Relaxed structures from a DFT study of interstitial Ni at the Ga core of the 30° Shockley partial in GaAs (F-43m)

They can include metastable forms and reference structures, such as a clean host or a free molecule. Learned potentials proposed many of the starting structures, and made any amorphous part.

The defect in the perfect supercell (As288Ga288Ni, charge +1, net moment 1 μB), relaxed in r2SCAN:
577
Lattice="20.8284 -19.6372 0 20.8284 19.6372 0 0 0 16.0337" pbc="T T T"
Ga 34.633 -0.074 -0.002
Ga 19.691 -16.355 2.002
As 19.67 -13.905 2.005
As 26.61 -13.913 2.001
Ga 15.028 -13.083 2.018
Ga 21.988 -13.088 2.002
As 15.036 -10.633 2.002
As 21.981 -10.636 2.001
As 28.922 -10.643 2.001
Ga 17.352 -9.817 2.003
Ga 24.297 -9.82 2.001
As 10.407 -7.37 2
As 17.351 -7.365 2.001
As 24.293 -7.366 2.001
As 31.233 -7.373 2.001
Ga 26.607 -6.55 2.001
Ga 33.547 -6.562 2.003
Ga 12.72 -6.549 2
Ga 19.666 -6.547 2.001
As 5.778 -4.095 2
As 12.721 -4.095 2
As 19.664 -4.094 2.001
As 26.605 -4.096 2.001
As 33.543 -4.104 2.006
Ga 8.093 -3.278 2
Ga 15.036 -3.277 2
Ga 21.979 -3.276 2.001
Ga 28.918 -3.28 2.003
Ga 35.86 -3.307 2.003
As 1.139 -0.819 1.993
As 8.092 -0.824 2
As 15.036 -0.823 2
As 21.978 -0.822 2
As 28.915 -0.824 2.002
As 35.854 -0.838 2.017
Ga 3.463 -0.001 1.996
Ga 10.408 -0.005 2
Ga 17.35 -0.005 2
Ga 24.291 -0.003 2.001
Ga 31.222 0 2.018
As 10.409 2.449 2
As 17.351 2.449 2
As 3.469 2.453 2.002
As 24.295 2.451 2
As 31.249 2.451 1.996
As 38.189 2.465 2.016
Ga 5.786 3.27 2.001
Ga 12.723 3.266 2
Ga 19.665 3.267 2
Ga 26.608 3.27 2
Ga 33.57 3.255 2.018
As 12.722 5.721 2.001
As 19.665 5.722 2
As 26.607 5.724 2
As 33.554 5.712 1.996
Ga 8.097 6.54 2.001
Ga 15.037 6.537 2.001
Ga 21.978 6.541 2
Ga 28.919 6.543 2
As 15.036 8.992 2.001
As 21.978 8.997 2
As 28.921 8.997 2
Ga 10.408 9.809 2.001
Ga 17.35 9.807 2.001
Ga 24.291 9.815 2
Ga 31.235 9.814 2
As 17.349 12.264 2.002
As 24.292 12.27 2
Ga 19.66 13.088 1.996
Ga 26.606 13.087 2
As 19.657 15.551 1.993
Ga 21.976 16.361 1.997
Ga 38.192 -0.014 2.094
As 20.828 -17.18 4.01
Ga 23.146 -16.362 4.006
As 16.196 -13.907 4.01
As 23.14 -13.91 4.006
Ga 18.512 -13.087 4.01
Ga 25.456 -13.093 4.005
As 11.566 -10.645 4.002
As 18.509 -10.636 4.006
As 25.452 -10.64 4.005
Ga 13.876 -9.817 4.007
Ga 20.825 -9.818 4.006
Ga 27.767 -9.823 4.005
As 13.878 -7.365 4.005
As 20.822 -7.365 4.005
As 27.764 -7.369 4.005
Ga 9.249 -6.551 4.004
Ga 30.077 -6.554 4.006
Ga 16.193 -6.548 4.005
Ga 23.137 -6.548 4.005
As 9.25 -4.096 4.004
As 16.193 -4.094 4.005
As 23.135 -4.094 4.005
As 30.075 -4.098 4.006
As 37.017 -4.104 4.01
Ga 4.62 -3.276 4.003
Ga 11.564 -3.277 4.004
Ga 18.507 -3.276 4.005
Ga 25.448 -3.276 4.005
Ga 32.386 -3.284 4.01
As 4.617 -0.822 4.001
As 11.564 -0.823 4.004
As 18.507 -0.822 4.005
As 25.447 -0.822 4.005
As 32.387 -0.827 4.01
As 39.357 -0.837 4.048
Ga 0.013 0.006 4.007
Ga 6.935 -0.005 4.003
Ga 13.879 -0.006 4.005
Ga 20.821 -0.004 4.005
Ga 27.759 -0.003 4.007
Ga 34.692 0.002 4.026
As 6.938 2.45 4.005
As 13.88 2.449 4.005
As 34.708 2.449 4.025
As 20.823 2.45 4.004
As 27.769 2.451 4.002
Ga 9.253 3.267 4.005
Ga 16.194 3.266 4.005
Ga 23.136 3.269 4.004
Ga 30.082 3.271 4.003
Ga 37.01 3.281 4.026
As 9.252 5.722 4.005
As 16.194 5.721 4.005
As 23.136 5.724 4.004
As 30.078 5.724 4.004
Ga 11.566 6.538 4.005
Ga 18.508 6.538 4.005
Ga 25.449 6.543 4.004
Ga 32.392 6.538 4.003
As 11.564 8.992 4.005
As 18.507 8.993 4.005
As 25.449 8.997 4.004
Ga 13.878 9.807 4.005
Ga 20.82 9.815 4.003
Ga 27.763 9.815 4.004
As 13.877 12.263 4.006
As 20.818 12.273 4.001
As 27.763 12.269 4.004
Ga 16.19 13.075 4.007
Ga 23.134 13.088 4.003
As 23.132 15.544 4.002
Ga 18.504 16.338 4.007
Ga 19.67 -16.36 6.013
As 19.668 -13.908 6.011
As 26.61 -13.914 6.009
Ga 15.033 -13.088 6.013
Ga 21.984 -13.09 6.01
As 15.036 -10.636 6.009
As 21.981 -10.638 6.009
As 28.922 -10.642 6.009
Ga 17.35 -9.818 6.01
Ga 24.296 -9.821 6.009
As 10.407 -7.37 6.008
As 17.35 -7.365 6.009
As 24.293 -7.367 6.009
As 31.234 -7.371 6.01
Ga 26.607 -6.55 6.009
Ga 33.547 -6.557 6.01
Ga 12.72 -6.548 6.009
Ga 19.665 -6.547 6.009
As 5.777 -4.095 6.008
As 12.72 -4.095 6.009
As 19.664 -4.094 6.009
As 26.605 -4.096 6.009
As 33.546 -4.1 6.011
Ga 8.092 -3.278 6.008
Ga 15.035 -3.277 6.009
Ga 21.978 -3.276 6.009
Ga 28.917 -3.278 6.01
Ga 35.858 -3.285 6.013
As 1.155 -0.823 6.012
As 8.092 -0.824 6.007
As 15.035 -0.823 6.009
As 21.978 -0.822 6.009
As 28.917 -0.824 6.01
As 35.861 -0.829 6.015
Ga 3.47 -0.002 6.01
Ga 10.407 -0.005 6.008
Ga 17.35 -0.005 6.009
Ga 24.291 -0.003 6.009
Ga 31.227 -0.004 6.014
Ga 38.167 0.004 6.027
As 10.409 2.449 6.009
As 17.352 2.449 6.009
As 3.469 2.452 6.01
As 24.294 2.452 6.008
As 31.232 2.45 6.011
As 38.184 2.455 6.014
Ga 5.784 3.27 6.009
Ga 12.723 3.266 6.009
Ga 19.666 3.267 6.009
Ga 26.608 3.271 6.007
Ga 33.539 3.276 6.022
As 12.723 5.721 6.009
As 19.665 5.722 6.009
As 26.607 5.724 6.008
As 33.549 5.727 6.011
Ga 8.097 6.541 6.009
Ga 15.037 6.537 6.009
Ga 21.978 6.542 6.008
Ga 28.919 6.543 6.009
As 15.036 8.992 6.009
As 21.978 8.998 6.007
As 28.921 8.997 6.008
Ga 10.408 9.81 6.009
Ga 17.35 9.808 6.009
Ga 24.291 9.815 6.008
Ga 31.234 9.814 6.007
As 17.35 12.264 6.01
As 24.291 12.27 6.008
Ga 19.664 13.081 6.01
Ga 26.606 13.087 6.008
As 19.666 15.538 6.012
Ga 21.98 16.359 6.009
Ga 20.825 -19.636 8.013
As 20.827 -17.183 8.013
Ga 23.143 -16.364 8.013
As 16.194 -13.908 8.013
As 23.139 -13.911 8.013
Ga 18.509 -13.088 8.013
Ga 25.455 -13.094 8.013
As 11.563 -10.638 8.013
As 18.509 -10.636 8.013
As 25.452 -10.64 8.013
Ga 13.877 -9.818 8.013
Ga 20.824 -9.818 8.013
Ga 27.766 -9.823 8.013
As 13.878 -7.366 8.013
As 20.822 -7.366 8.013
As 27.764 -7.369 8.013
Ga 9.249 -6.552 8.013
Ga 30.077 -6.553 8.013
Ga 16.192 -6.547 8.013
Ga 23.136 -6.548 8.013
As 9.248 -4.097 8.013
As 16.193 -4.094 8.013
As 23.135 -4.094 8.013
As 30.075 -4.098 8.013
As 37.02 -4.101 8.014
Ga 4.623 -3.277 8.013
Ga 11.563 -3.277 8.013
Ga 18.507 -3.276 8.013
Ga 25.448 -3.276 8.013
Ga 32.387 -3.281 8.013
As 4.624 -0.823 8.013
As 11.563 -0.823 8.013
As 18.507 -0.822 8.013
As 25.448 -0.822 8.013
As 32.388 -0.825 8.013
As 39.339 -0.825 8.012
Ga 6.939 -0.004 8.013
Ga 13.878 -0.006 8.013
Ga 20.821 -0.004 8.013
Ga 27.76 -0.003 8.013
Ga 34.697 -0.004 8.014
As 6.939 2.45 8.013
As 13.88 2.449 8.013
As 34.708 2.45 8.013
As 20.824 2.451 8.013
As 27.762 2.451 8.013
Ga 9.254 3.268 8.013
Ga 16.194 3.266 8.013
Ga 23.137 3.27 8.013
Ga 30.071 3.272 8.013
Ga 37.018 3.278 8.013
As 9.252 5.722 8.013
As 16.194 5.721 8.013
As 23.136 5.725 8.013
As 30.077 5.725 8.013
Ga 11.566 6.538 8.013
Ga 18.508 6.538 8.013
Ga 25.449 6.543 8.013
Ga 32.388 6.548 8.013
As 11.565 8.993 8.013
As 18.508 8.993 8.013
As 25.449 8.998 8.013
Ga 13.878 9.809 8.013
Ga 20.821 9.811 8.013
Ga 27.763 9.815 8.013
As 13.877 12.264 8.013
As 20.822 12.266 8.013
As 27.762 12.27 8.013
Ga 16.191 13.079 8.013
Ga 23.136 13.086 8.013
As 23.136 15.542 8.013
Ga 18.503 16.355 8.013
Ga 19.67 -16.36 10.013
As 19.668 -13.908 10.015
As 26.61 -13.913 10.017
Ga 15.033 -13.088 10.013
Ga 21.984 -13.09 10.016
As 15.036 -10.636 10.017
As 21.981 -10.638 10.017
As 28.922 -10.642 10.017
Ga 17.35 -9.817 10.016
Ga 24.296 -9.821 10.017
As 10.407 -7.37 10.018
As 17.35 -7.365 10.017
As 24.293 -7.367 10.017
As 31.234 -7.371 10.017
Ga 26.607 -6.55 10.017
Ga 33.547 -6.557 10.016
Ga 12.72 -6.548 10.017
Ga 19.665 -6.547 10.017
As 5.777 -4.095 10.018
As 12.72 -4.095 10.017
As 19.664 -4.094 10.017
As 26.605 -4.096 10.017
As 33.547 -4.1 10.016
Ga 8.092 -3.278 10.018
Ga 15.035 -3.277 10.017
Ga 21.978 -3.276 10.017
Ga 28.918 -3.278 10.016
Ga 35.858 -3.285 10.014
As 1.155 -0.823 10.013
As 8.092 -0.824 10.019
As 15.035 -0.823 10.017
As 21.978 -0.822 10.017
As 28.917 -0.823 10.017
As 35.861 -0.829 10.013
Ga 3.471 -0.002 10.016
Ga 10.407 -0.005 10.018
Ga 17.35 -0.005 10.017
Ga 24.291 -0.003 10.017
Ga 31.228 -0.004 10.013
Ga 38.167 0.004 9.997
As 10.409 2.449 10.017
As 17.352 2.449 10.017
As 3.469 2.452 10.016
As 24.294 2.452 10.018
As 31.232 2.45 10.016
As 38.184 2.456 10.012
Ga 5.784 3.27 10.017
Ga 12.723 3.266 10.017
Ga 19.666 3.267 10.017
Ga 26.608 3.271 10.019
Ga 33.539 3.277 10.005
As 12.723 5.721 10.017
As 19.665 5.722 10.017
As 26.607 5.725 10.018
As 33.549 5.727 10.015
Ga 8.097 6.541 10.017
Ga 15.037 6.537 10.017
Ga 21.978 6.542 10.018
Ga 28.919 6.544 10.017
As 15.036 8.992 10.017
As 21.978 8.998 10.019
As 28.92 8.997 10.018
Ga 10.408 9.811 10.017
Ga 17.349 9.808 10.017
Ga 24.291 9.815 10.018
Ga 31.234 9.814 10.019
As 17.35 12.264 10.016
As 24.291 12.27 10.018
Ga 19.664 13.081 10.016
Ga 26.606 13.088 10.018
As 19.666 15.537 10.014
Ga 21.98 16.359 10.017
As 20.828 -17.18 12.016
Ga 23.146 -16.362 12.019
As 16.196 -13.906 12.016
As 23.141 -13.91 12.02
Ga 18.512 -13.086 12.016
Ga 25.457 -13.093 12.021
As 11.566 -10.645 12.024
As 18.509 -10.636 12.02
As 25.452 -10.639 12.021
Ga 13.876 -9.817 12.019
Ga 20.825 -9.818 12.02
Ga 27.767 -9.823 12.021
As 13.878 -7.365 12.021
As 20.822 -7.365 12.021
As 27.764 -7.369 12.021
Ga 9.249 -6.551 12.022
Ga 30.077 -6.554 12.02
Ga 16.193 -6.548 12.021
Ga 23.137 -6.548 12.021
As 9.249 -4.096 12.022
As 16.193 -4.094 12.021
As 23.135 -4.094 12.021
As 30.075 -4.098 12.02
As 37.017 -4.103 12.017
Ga 4.621 -3.276 12.023
Ga 11.564 -3.277 12.022
Ga 18.507 -3.276 12.021
Ga 25.448 -3.276 12.021
Ga 32.387 -3.284 12.017
As 4.617 -0.822 12.024
As 11.564 -0.824 12.022
As 18.507 -0.822 12.021
As 25.447 -0.822 12.021
As 32.388 -0.827 12.017
As 39.359 -0.839 11.975
Ga 0.014 0.006 12.018
Ga 6.935 -0.005 12.023
Ga 13.879 -0.006 12.021
Ga 20.821 -0.004 12.021
Ga 27.759 -0.003 12.019
Ga 34.693 0.003 12.002
As 6.938 2.45 12.021
As 13.88 2.449 12.021
As 20.823 2.45 12.022
As 27.769 2.451 12.024
As 34.708 2.45 12.002
Ga 9.254 3.267 12.021
Ga 16.194 3.266 12.021
Ga 23.136 3.269 12.022
Ga 30.082 3.272 12.023
Ga 37.011 3.281 12.001
As 9.252 5.722 12.021
As 16.194 5.721 12.021
As 23.136 5.724 12.022
As 30.078 5.724 12.023
Ga 11.566 6.538 12.021
Ga 18.508 6.538 12.021
Ga 25.448 6.543 12.022
Ga 32.392 6.538 12.023
As 11.564 8.992 12.021
As 18.507 8.993 12.021
As 25.449 8.997 12.022
Ga 13.878 9.807 12.021
Ga 20.82 9.815 12.023
Ga 27.763 9.815 12.022
As 13.877 12.263 12.02
As 20.818 12.273 12.025
As 27.763 12.269 12.022
Ga 16.19 13.076 12.02
Ga 23.134 13.088 12.023
As 23.132 15.544 12.024
Ga 18.505 16.337 12.018
Ga 38.196 -0.015 13.927
Ga 19.691 -16.354 14.024
As 19.67 -13.904 14.021
As 26.61 -13.913 14.025
Ga 15.028 -13.083 14.008
Ga 21.989 -13.088 14.023
As 15.036 -10.633 14.024
As 21.982 -10.636 14.025
As 28.922 -10.643 14.025
Ga 17.352 -9.817 14.023
Ga 24.297 -9.82 14.025
As 10.407 -7.37 14.026
As 17.351 -7.365 14.025
As 24.293 -7.366 14.025
As 31.233 -7.372 14.025
Ga 26.607 -6.55 14.025
Ga 33.547 -6.562 14.024
Ga 12.72 -6.549 14.026
Ga 19.666 -6.547 14.025
As 5.778 -4.095 14.026
As 12.721 -4.095 14.026
As 19.664 -4.094 14.026
As 26.605 -4.095 14.025
As 33.543 -4.103 14.021
Ga 8.093 -3.278 14.026
Ga 15.036 -3.277 14.026
Ga 21.979 -3.276 14.026
Ga 28.918 -3.28 14.024
Ga 35.86 -3.306 14.025
As 1.14 -0.819 14.033
As 8.092 -0.824 14.026
As 15.036 -0.823 14.026
As 21.978 -0.822 14.026
As 28.915 -0.824 14.024
As 35.856 -0.837 14.012
Ga 3.463 -0.001 14.03
Ga 10.408 -0.005 14.026
Ga 17.35 -0.005 14.026
Ga 24.291 -0.003 14.026
Ga 31.222 0 14.008
As 10.409 2.449 14.026
As 17.351 2.449 14.026
As 3.469 2.453 14.024
As 24.295 2.451 14.026
As 31.249 2.451 14.031
As 38.19 2.465 14.01
Ga 5.786 3.27 14.025
Ga 12.723 3.266 14.026
Ga 19.665 3.267 14.026
Ga 26.608 3.27 14.026
Ga 33.569 3.256 14.008
As 12.722 5.721 14.026
As 19.665 5.722 14.026
As 26.607 5.724 14.026
As 33.554 5.712 14.03
Ga 8.097 6.54 14.025
Ga 15.037 6.537 14.026
Ga 21.978 6.541 14.026
Ga 28.919 6.543 14.026
As 15.036 8.992 14.025
As 21.978 8.997 14.026
As 28.921 8.997 14.026
Ga 10.408 9.809 14.025
Ga 17.35 9.807 14.025
Ga 24.291 9.815 14.026
Ga 31.234 9.814 14.026
As 17.349 12.264 14.024
As 24.292 12.27 14.026
Ga 19.66 13.088 14.03
Ga 26.606 13.087 14.026
As 19.657 15.551 14.033
Ga 21.976 16.361 14.029
Ga 20.813 -19.611 16.029
As 20.834 -17.167 16.03
Ga 23.156 -16.358 16.03
As 16.199 -13.856 16.03
As 23.141 -13.907 16.03
Ga 18.533 -13.077 16.03
Ga 25.457 -13.092 16.03
As 11.566 -10.644 16.03
As 18.512 -10.629 16.03
As 25.452 -10.639 16.03
Ga 13.876 -9.819 16.03
Ga 20.829 -9.815 16.03
Ga 27.766 -9.824 16.03
As 13.878 -7.367 16.03
As 20.823 -7.363 16.03
As 27.762 -7.37 16.03
Ga 9.25 -6.551 16.03
Ga 30.075 -6.558 16.03
Ga 16.193 -6.548 16.03
Ga 23.138 -6.547 16.03
As 9.25 -4.097 16.03
As 16.193 -4.095 16.03
As 23.136 -4.093 16.03
As 30.07 -4.103 16.03
As 37.007 -4.114 16.031
Ga 4.622 -3.277 16.03
Ga 11.564 -3.277 16.03
Ga 18.507 -3.276 16.03
Ga 25.45 -3.276 16.03
Ga 32.385 -3.307 16.03
As 4.621 -0.822 16.03
As 11.564 -0.823 16.03
As 18.507 -0.823 16.03
As 25.449 -0.822 16.03
As 32.342 -0.847 16.03
As 39.294 -0.792 16.029
Ga 6.938 -0.004 16.03
Ga 13.879 -0.006 16.03
Ga 20.821 -0.004 16.03
Ga 27.761 -0.002 16.03
Ni 37.021 0.818 16.019
As 6.938 2.45 16.03
As 13.88 2.449 16.03
As 34.751 2.42 16.029
As 20.823 2.45 16.03
As 27.768 2.451 16.03
Ga 9.254 3.267 16.03
Ga 16.194 3.266 16.03
Ga 23.136 3.269 16.03
Ga 30.081 3.272 16.03
Ga 37.063 3.364 16.03
As 9.251 5.721 16.03
As 16.194 5.721 16.03
As 23.136 5.724 16.03
As 30.079 5.724 16.03
Ga 11.566 6.537 16.03
Ga 18.507 6.538 16.03
Ga 25.448 6.543 16.03
Ga 32.391 6.539 16.03
As 11.563 8.992 16.03
As 18.507 8.993 16.03
As 25.449 8.997 16.03
Ga 13.877 9.805 16.03
Ga 20.82 9.812 16.03
Ga 27.763 9.815 16.03
As 13.873 12.261 16.03
As 20.82 12.27 16.03
As 27.763 12.269 16.03
Ga 16.189 13.064 16.03
Ga 23.135 13.086 16.03
As 23.134 15.543 16.03
Ga 18.475 16.359 16.03
